Relaxed structures: Au7Ga2 with Pd on 4 of 21 Au sites and Zn on 2 of 6 Ga sites

The cell and atoms relaxed within their starting symmetry. The learned potential PET-MAD chose the sites of any additives.

The crystal (Au17Ga4Pd4Zn2), relaxed in r2SCAN:
27
Lattice="7.6167 -0.0545 0.0368 -3.8556 6.6006 0.0288 0.0397 0.059 9.0001" pbc="T T T"
Au 2.832 0.296 0.03
Au -1.217 2.583 0.026
Au 2.386 4.016 0.121
Au 5.212 0.036 1.507
Au -2.516 4.591 1.518
Pd 1.138 1.988 1.667
Zn 3.722 2.276 1.749
Ga 0.152 4.311 1.772
Ga 3.749 6.523 2.826
Au 2.783 0.005 2.995
Au 6.196 2.323 3.018
Pd 2.469 4.291 2.967
Au 1.015 1.77 4.534
Au 3.783 2.202 4.5
Au -0.022 4.376 4.489
Au -2.786 4.865 4.547
Au 5.559 0.008 4.564
Au 2.425 4.242 6.01
Pd -1.107 6.557 6.145
Pd 6.196 2.305 6.157
Zn 0.031 0.057 6.267
Ga 3.848 2.085 7.18
Ga -0.14 4.393 7.159
Au 1.211 2.136 7.445
Au 4.891 4.461 7.569
Au 1.393 6.475 7.574
Au 0.043 0.064 8.987
